Relaxed structures from a DFT study of MeOH adsorbed on bare wurtzite ZnO(10-10)

They can include metastable forms and reference structures, such as a clean host or a free molecule. Learned potentials proposed many of the starting structures, and made any amorphous part.

A slab (CH4O65Zn64), relaxed in r2SCAN+rVV10 with the first 64 atoms held:
134
Lattice="12.9027 0 0 0 10.3924 0 0 0 26" pbc="T T F"
O 1.611 1.972 5
O 4.837 1.972 5
O 8.062 1.972 5
O 11.288 1.972 5
O 1.611 7.168 5
O 4.837 7.168 5
O 8.062 7.168 5
O 11.288 7.168 5
Zn 1.607 0.163 5.344
Zn 4.833 0.163 5.344
Zn 8.059 0.163 5.344
Zn 11.284 0.163 5.344
Zn 1.607 5.359 5.344
Zn 4.833 5.359 5.344
Zn 8.059 5.359 5.344
Zn 11.284 5.359 5.344
Zn 3.224 2.578 5.815
Zn 6.45 2.578 5.815
Zn 9.675 2.578 5.815
Zn 12.901 2.578 5.815
Zn 3.224 7.774 5.815
Zn 6.45 7.774 5.815
Zn 9.675 7.774 5.815
Zn 12.901 7.774 5.815
O 3.22 4.541 5.964
O 6.446 4.541 5.964
O 9.671 4.541 5.964
O 12.897 4.541 5.964
O 3.22 9.737 5.964
O 6.446 9.737 5.964
O 9.671 9.737 5.964
O 12.897 9.737 5.964
O 0.003 1.941 7.765
O 3.228 1.941 7.765
O 6.454 1.941 7.765
O 9.68 1.941 7.765
O 0.003 7.137 7.765
O 3.228 7.137 7.765
O 6.454 7.137 7.765
O 9.68 7.137 7.765
Zn -0.001 5.179 7.878
Zn 3.225 5.179 7.878
Zn 6.45 5.179 7.878
Zn 9.676 5.179 7.878
Zn -0.001 10.376 7.878
Zn 3.225 10.376 7.878
Zn 6.45 10.376 7.878
Zn 9.676 10.376 7.878
Zn 1.616 2.556 8.675
Zn 4.841 2.556 8.675
Zn 8.067 2.556 8.675
Zn 11.293 2.556 8.675
Zn 1.616 7.752 8.675
Zn 4.841 7.752 8.675
Zn 8.067 7.752 8.675
Zn 11.293 7.752 8.675
O 1.612 4.53 8.758
O 4.838 4.53 8.758
O 8.064 4.53 8.758
O 11.289 4.53 8.758
O 1.612 9.726 8.758
O 4.838 9.726 8.758
O 8.064 9.726 8.758
O 11.289 9.726 8.758
O 1.618 1.933 10.559
O 4.838 1.933 10.56
O 8.063 1.931 10.559
O 11.29 1.932 10.556
Zn 1.611 5.166 10.635
Zn 4.837 5.155 10.645
Zn 8.067 5.163 10.639
Zn 11.287 5.163 10.629
O 1.601 7.136 10.562
O 4.841 7.129 10.562
O 8.084 7.134 10.566
O 11.29 7.129 10.552
Zn 1.619 10.348 10.639
Zn 4.839 10.349 10.642
Zn 8.063 10.345 10.642
Zn 11.288 10.348 10.638
Zn 0.001 2.56 11.439
Zn 3.227 2.586 11.439
Zn 6.452 2.585 11.436
Zn 9.677 2.564 11.441
Zn 3.221 7.774 11.437
Zn 6.463 7.77 11.44
O 9.684 4.526 11.548
O 12.897 4.523 11.539
Zn 9.704 7.786 11.478
Zn 12.88 7.795 11.463
O 6.45 9.73 11.55
O 9.677 9.746 11.55
O 0.003 9.755 11.547
O 3.219 4.544 11.558
O 6.455 4.543 11.555
O 3.228 9.733 11.554
O 6.448 1.942 13.348
O 12.895 7.152 13.336
O 3.222 1.949 13.354
O 9.692 1.937 13.361
O 12.893 1.945 13.363
Zn 0.016 5.202 13.427
O 3.225 7.143 13.355
O 6.46 7.14 13.358
O 9.696 7.146 13.361
Zn 3.215 5.181 13.508
Zn 6.456 5.177 13.509
Zn 9.653 5.194 13.452
Zn 9.706 10.342 13.504
Zn 12.881 10.35 13.499
Zn 3.222 10.373 13.5
Zn 6.454 10.367 13.495
Zn 1.599 7.968 13.947
Zn 8.067 2.743 13.965
Zn 1.609 2.763 13.967
Zn 4.839 2.765 13.965
Zn 11.289 2.764 13.981
Zn 4.843 7.962 13.961
Zn 8.085 7.96 13.968
O 1.588 4.575 14.326
O 4.834 4.573 14.318
O 8.075 4.553 14.313
O 11.293 4.59 14.336
Zn 11.292 7.867 14.29
O 11.297 9.735 14.332
O 1.609 9.774 14.32
O 4.838 9.77 14.316
O 8.069 9.773 14.311
H 11.314 5.7 15.442
O 11.377 6.614 15.884
H 0.498 6.164 16.165
C 12.57 6.658 16.681
H 12.813 7.705 16.868
H 12.395 6.156 17.634

A slab (CH4O65Zn64), relaxed in r2SCAN+rVV10 with the first 64 atoms held:
134
Lattice="12.9027 0 0 0 10.3924 0 0 0 26" pbc="T T F"
O 1.611 1.972 5
O 4.837 1.972 5
O 8.062 1.972 5
O 11.288 1.972 5
O 1.611 7.168 5
O 4.837 7.168 5
O 8.062 7.168 5
O 11.288 7.168 5
Zn 1.607 0.163 5.344
Zn 4.833 0.163 5.344
Zn 8.059 0.163 5.344
Zn 11.284 0.163 5.344
Zn 1.607 5.359 5.344
Zn 4.833 5.359 5.344
Zn 8.059 5.359 5.344
Zn 11.284 5.359 5.344
Zn 3.224 2.578 5.815
Zn 6.45 2.578 5.815
Zn 9.675 2.578 5.815
Zn 12.901 2.578 5.815
Zn 3.224 7.774 5.815
Zn 6.45 7.774 5.815
Zn 9.675 7.774 5.815
Zn 12.901 7.774 5.815
O 3.22 4.541 5.964
O 6.446 4.541 5.964
O 9.671 4.541 5.964
O 12.897 4.541 5.964
O 3.22 9.737 5.964
O 6.446 9.737 5.964
O 9.671 9.737 5.964
O 12.897 9.737 5.964
O 0.003 1.941 7.765
O 3.228 1.941 7.765
O 6.454 1.941 7.765
O 9.68 1.941 7.765
O 0.003 7.137 7.765
O 3.228 7.137 7.765
O 6.454 7.137 7.765
O 9.68 7.137 7.765
Zn -0.001 5.179 7.878
Zn 3.225 5.179 7.878
Zn 6.45 5.179 7.878
Zn 9.676 5.179 7.878
Zn -0.001 10.376 7.878
Zn 3.225 10.376 7.878
Zn 6.45 10.376 7.878
Zn 9.676 10.376 7.878
Zn 1.616 2.556 8.675
Zn 4.841 2.556 8.675
Zn 8.067 2.556 8.675
Zn 11.293 2.556 8.675
Zn 1.616 7.752 8.675
Zn 4.841 7.752 8.675
Zn 8.067 7.752 8.675
Zn 11.293 7.752 8.675
O 1.612 4.53 8.758
O 4.838 4.53 8.758
O 8.064 4.53 8.758
O 11.289 4.53 8.758
O 1.612 9.726 8.758
O 4.838 9.726 8.758
O 8.064 9.726 8.758
O 11.289 9.726 8.758
O 1.601 1.94 10.562
O 4.842 1.932 10.561
O 8.085 1.938 10.566
O 11.29 1.932 10.552
Zn 8.063 5.148 10.642
Zn 1.619 5.152 10.64
Zn 4.839 5.153 10.642
Zn 11.288 5.152 10.638
O 1.618 7.129 10.559
O 4.839 7.13 10.56
O 8.063 7.127 10.56
O 11.29 7.128 10.557
Zn 1.612 10.362 10.635
Zn 4.838 10.351 10.645
Zn 8.068 10.359 10.639
Zn 11.287 10.359 10.629
Zn 3.222 2.577 11.437
Zn 6.463 2.574 11.44
Zn 0.001 7.756 11.439
Zn 3.227 7.782 11.439
Zn 6.452 7.782 11.437
Zn 9.677 7.76 11.441
Zn 9.704 2.59 11.478
Zn 12.88 2.599 11.463
O 9.678 4.55 11.55
O 0.003 4.558 11.546
O 9.684 9.722 11.548
O 12.897 9.719 11.538
O 3.228 4.537 11.554
O 6.45 4.533 11.55
O 3.219 9.741 11.558
O 6.455 9.739 11.555
O 12.896 1.956 13.336
O 6.448 7.137 13.349
Zn 0.016 0.005 13.426
O 3.225 1.946 13.355
O 6.46 1.944 13.358
O 9.697 1.949 13.362
O 3.222 7.145 13.354
O 9.692 7.133 13.361
O 12.894 7.141 13.363
Zn 9.707 5.145 13.504
Zn 3.223 5.177 13.5
Zn 6.454 5.17 13.495
Zn 12.882 5.153 13.499
Zn 3.215 10.377 13.508
Zn 6.456 10.373 13.509
Zn 9.653 10.39 13.452
Zn 1.599 2.771 13.947
Zn 4.843 2.765 13.961
Zn 8.085 2.764 13.968
Zn 8.067 7.938 13.965
Zn 1.609 7.959 13.967
Zn 4.84 7.961 13.965
Zn 11.29 7.959 13.981
Zn 11.293 2.67 14.291
O 11.297 4.538 14.332
O 1.61 4.578 14.32
O 4.838 4.574 14.316
O 8.069 4.577 14.311
O 8.076 9.749 14.313
O 1.589 9.771 14.326
O 4.834 9.769 14.318
O 11.294 9.786 14.335
H 11.317 0.502 15.441
O 11.382 1.416 15.883
H 0.505 0.965 16.157
C 12.578 1.457 16.677
H 12.821 2.503 16.867
H 12.406 0.951 17.628

A slab (CH4O65Zn64), relaxed in r2SCAN+rVV10 with the first 64 atoms held:
134
Lattice="12.9027 0 0 0 10.3924 0 0 0 26" pbc="T T F"
O 1.611 1.972 5
O 4.837 1.972 5
O 8.062 1.972 5
O 11.288 1.972 5
O 1.611 7.168 5
O 4.837 7.168 5
O 8.062 7.168 5
O 11.288 7.168 5
Zn 1.607 0.163 5.344
Zn 4.833 0.163 5.344
Zn 8.059 0.163 5.344
Zn 11.284 0.163 5.344
Zn 1.607 5.359 5.344
Zn 4.833 5.359 5.344
Zn 8.059 5.359 5.344
Zn 11.284 5.359 5.344
Zn 3.224 2.578 5.815
Zn 6.45 2.578 5.815
Zn 9.675 2.578 5.815
Zn 12.901 2.578 5.815
Zn 3.224 7.774 5.815
Zn 6.45 7.774 5.815
Zn 9.675 7.774 5.815
Zn 12.901 7.774 5.815
O 3.22 4.541 5.964
O 6.446 4.541 5.964
O 9.671 4.541 5.964
O 12.897 4.541 5.964
O 3.22 9.737 5.964
O 6.446 9.737 5.964
O 9.671 9.737 5.964
O 12.897 9.737 5.964
O 0.003 1.941 7.765
O 3.228 1.941 7.765
O 6.454 1.941 7.765
O 9.68 1.941 7.765
O 0.003 7.137 7.765
O 3.228 7.137 7.765
O 6.454 7.137 7.765
O 9.68 7.137 7.765
Zn -0.001 5.179 7.878
Zn 3.225 5.179 7.878
Zn 6.45 5.179 7.878
Zn 9.676 5.179 7.878
Zn -0.001 10.376 7.878
Zn 3.225 10.376 7.878
Zn 6.45 10.376 7.878
Zn 9.676 10.376 7.878
Zn 1.616 2.556 8.675
Zn 4.841 2.556 8.675
Zn 8.067 2.556 8.675
Zn 11.293 2.556 8.675
Zn 1.616 7.752 8.675
Zn 4.841 7.752 8.675
Zn 8.067 7.752 8.675
Zn 11.293 7.752 8.675
O 1.612 4.53 8.758
O 4.838 4.53 8.758
O 8.064 4.53 8.758
O 11.289 4.53 8.758
O 1.612 9.726 8.758
O 4.838 9.726 8.758
O 8.064 9.726 8.758
O 11.289 9.726 8.758
O 1.616 1.932 10.556
O 4.843 1.931 10.559
O 8.067 1.933 10.56
O 11.288 1.933 10.559
Zn 1.616 5.163 10.629
Zn 4.837 5.163 10.639
Zn 8.067 5.155 10.645
Zn 11.292 5.166 10.635
O 1.615 7.129 10.552
O 4.821 7.134 10.566
O 8.064 7.128 10.562
O 11.305 7.136 10.562
Zn 1.615 10.348 10.638
Zn 4.841 10.344 10.642
Zn 8.065 10.349 10.642
Zn 11.285 10.348 10.64
Zn 0.002 2.56 11.439
Zn 3.228 2.564 11.441
Zn 6.453 2.585 11.436
Zn 9.678 2.586 11.439
Zn 6.442 7.77 11.44
Zn 9.684 7.774 11.437
O 0.007 4.523 11.538
O 3.22 4.526 11.548
Zn 0.026 7.795 11.463
Zn 3.201 7.786 11.478
O 3.227 9.746 11.55
O 6.454 9.73 11.55
O 12.901 9.755 11.547
O 6.449 4.543 11.555
O 9.685 4.544 11.558
O 9.676 9.733 11.554
O 6.457 1.941 13.348
O 0.009 7.152 13.336
O 0.011 1.945 13.362
O 3.213 1.937 13.361
O 9.683 1.949 13.354
Zn 12.888 5.202 13.426
O 3.208 7.146 13.362
O 6.445 7.14 13.358
O 9.68 7.142 13.355
Zn 3.252 5.194 13.452
Zn 6.449 5.177 13.509
Zn 9.69 5.181 13.509
Zn 0.023 10.349 13.499
Zn 3.198 10.341 13.504
Zn 6.45 10.367 13.495
Zn 9.682 10.373 13.5
Zn 11.306 7.968 13.947
Zn 4.838 2.742 13.964
Zn 1.616 2.763 13.98
Zn 8.066 2.765 13.965
Zn 11.296 2.763 13.967
Zn 4.82 7.96 13.968
Zn 8.062 7.962 13.961
O 1.611 4.59 14.335
O 4.829 4.553 14.313
O 8.071 4.573 14.318
O 11.316 4.574 14.326
Zn 1.612 7.866 14.291
O 1.608 9.735 14.332
O 4.836 9.773 14.311
O 8.067 9.77 14.316
O 11.295 9.774 14.32
H 1.589 5.698 15.44
O 1.525 6.612 15.883
H 12.403 6.163 16.162
C 0.332 6.652 16.681
H 0.091 7.697 16.875
H 0.506 6.143 17.63
